Relaxed crystal structures

Tm2Te4O11 (C2/c), relaxed in r2SCAN+rVV10:
{"group": "C2/c", "cell": {"a": 12.231, "b": 5.046, "c": 15.841, "beta": 106.44}, "sites": [["Tm", "8f", 0.1189, 0.2472, 0.0359], ["Te", "8f", 0.1237, 0.2213, 0.6995], ["Te", "8f", 0.1252, 0.2186, 0.373], ["O", "4e", 0, 0.6453, 0.25], ["O", "8f", 0.0239, 0.0795, 0.5939], ["O", "8f", 0.0693, 0.3937, 0.4561], ["O", "8f", 0.1483, 0.4375, 0.1672], ["O", "8f", 0.2078, 0.0484, 0.9467], ["O", "8f", 0.2475, 0.0616, 0.6274]]}

TmCrTeO6 (P-31c), relaxed in r2SCAN+rVV10:
{"group": "P-31c", "cell": {"a": 5.089, "c": 9.479}, "sites": [["Tm", "2b", 0, 0, 0], ["Cr", "2c", "1/3", "2/3", 0.25], ["Te", "2d", "2/3", "1/3", 0.25], ["O", "12i", 0.3618, 0.0079, 0.1379]]}

Tm2Ge(TeO6)(TeO3)2 (P3), relaxed in r2SCAN+rVV10:
{"group": "P3", "cell": {"a": 5.096, "c": 11.662}, "sites": [["Ge", "1b", "1/3", "2/3", 0], ["Te", "1c", "2/3", "1/3", 0.0006], ["Tm", "1a", 0, 0, 0.2205], ["Tm", "1a", 0, 0, 0.78], ["Te", "1b", "1/3", "2/3", 0.3988], ["Te", "1c", "2/3", "1/3", 0.6013], ["O", "3d", 0.3657, 0.9959, 0.0898], ["O", "3d", 0.6305, 0.9964, 0.9109], ["O", "3d", 0.329, 0.347, 0.3222], ["O", "3d", 0.6716, 0.6529, 0.6782]]}

Tm2Ge(TeO6)(TeO3)2 (P1), no spin, relaxed in r2SCAN+rVV10:
{"group": "P1", "cell": {"a": 5.094, "b": 5.08, "c": 11.678, "alpha": 90.62, "beta": 88.56, "gamma": 122.53}, "sites": [["Ge", "1a", 0.3333, 0.6667, 0], ["Te", "1a", 0.6638, 0.3382, -0.0016], ["Tm", "1a", -0.0283, -0.0095, 0.2243], ["Tm", "1a", 1.0225, 1.0163, 0.7738], ["Te", "1a", 0.3318, 0.6514, 0.4016], ["Te", "1a", 0.6619, 0.3544, 0.5963], ["O", "1a", 0.3637, 0.9951, 0.0935], ["O", "1a", -0.0092, 0.3739, 0.0914], ["O", "1a", 0.6497, 0.6623, 0.0806], ["O", "1a", 0.6274, 1.0019, 0.9054], ["O", "1a", 0.0152, 0.6382, 0.9066], ["O", "1a", 0.3423, 0.3471, 0.9178], ["O", "1a", 0.3637, 0.4231, 0.2824], ["O", "1a", 0.7013, 1.0264, 0.3617], ["O", "1a", 0.0546, 0.7293, 0.3362], ["O", "1a", 0.6317, 0.5812, 0.7165], ["O", "1a", 0.2926, -0.0204, 0.6364], ["O", "1a", 0.9388, 0.2747, 0.6608]]}

Tm2Te3 (R-3m), no spin, relaxed in r2SCAN+rVV10:
{"group": "R-3m", "cell": {"a": 4.288, "c": 31.231}, "sites": [["Te", "3a", 0, 0, 0], ["Tm", "6c", 0, 0, 0.3966], ["Te", "6c", 0, 0, 0.2202]]}

Tm2TeO6 (P321), relaxed in r2SCAN+rVV10:
{"group": "P321", "cell": {"a": 8.927, "c": 5.071}, "sites": [["Tm", "3e", 0.3804, 0, 0], ["Tm", "3f", 0.717, 0, 0.5], ["Te", "1a", 0, 0, 0], ["Te", "2d", "1/3", "2/3", 0.4955], ["O", "6g", 0.1237, 0.9215, 0.7857], ["O", "6g", 0.4128, 0.5435, 0.7118], ["O", "6g", 0.2356, 0.7734, 0.2777]]}

Tm2TeO6 (P-31m), relaxed in r2SCAN+rVV10:
{"group": "P-31m", "cell": {"a": 5.684, "c": 4.685}, "sites": [["Te", "1a", 0, 0, 0], ["Tm", "2c", "1/3", "2/3", 0], ["O", "6k", 0.2963, 0, 0.2092]]}

Tm2TeO6 (R-3), no spin, relaxed in r2SCAN+rVV10:
{"group": "R-3", "cell": {"a": 5.772, "c": 14.687}, "sites": [["Te", "3a", 0, 0, 0], ["Tm", "6c", 0, 0, 0.2063], ["O", "18f", 0.2784, 0.0438, 0.0814]]}

TmVTeO6 (P-421m), relaxed in r2SCAN+rVV10:
{"group": "P-42_1m", "cell": {"a": 5.19, "c": 8.535}, "sites": [["Tm", "2a", 0, 0, 0], ["V", "2c", 0, 0.5, 0.3102], ["Te", "2c", 0, 0.5, 0.7211], ["O", "4e", 0.1781, 0.6781, 0.4256], ["O", "4e", 0.2819, 0.7819, 0.7998], ["O", "4e", 0.3115, 0.8115, 0.1217]]}

Tm2Zr2O5Te2 (I4/mmm), relaxed in r2SCAN+rVV10:
{"group": "I4/mmm", "cell": {"a": 3.944, "c": 27.371}, "sites": [["Tm", "4e", 0, 0, 0.355], ["Zr", "4e", 0, 0, 0.0716], ["Te", "4e", 0, 0, 0.195], ["O", "8g", 0, 0.5, 0.093], ["O", "2a", 0, 0, 0]]}

Tm2Ti2O5Te2 (I4/mmm), relaxed in r2SCAN+rVV10:
{"group": "I4/mmm", "cell": {"a": 3.804, "c": 26.595}, "sites": [["Tm", "4e", 0, 0, 0.3643], ["Ti", "4e", 0, 0, 0.0677], ["Te", "4e", 0, 0, 0.1923], ["O", "8g", 0, 0.5, 0.0847], ["O", "2a", 0, 0, 0]]}

LiTm(TeO3)2 (R3), relaxed in r2SCAN+rVV10:
{"group": "R3", "cell": {"a": 5.276, "c": 19.412}, "sites": [["Tm", "3a", 0, 0, 0.3333], ["Li", "3a", 0, 0, 0.6637], ["Te", "3a", 0, 0, 0.1061], ["Te", "3a", 0, 0, 0.8926], ["O", "9b", 0.3185, 0.0051, 0.0627], ["O", "9b", 0.6859, 0.0034, 0.9362]]}
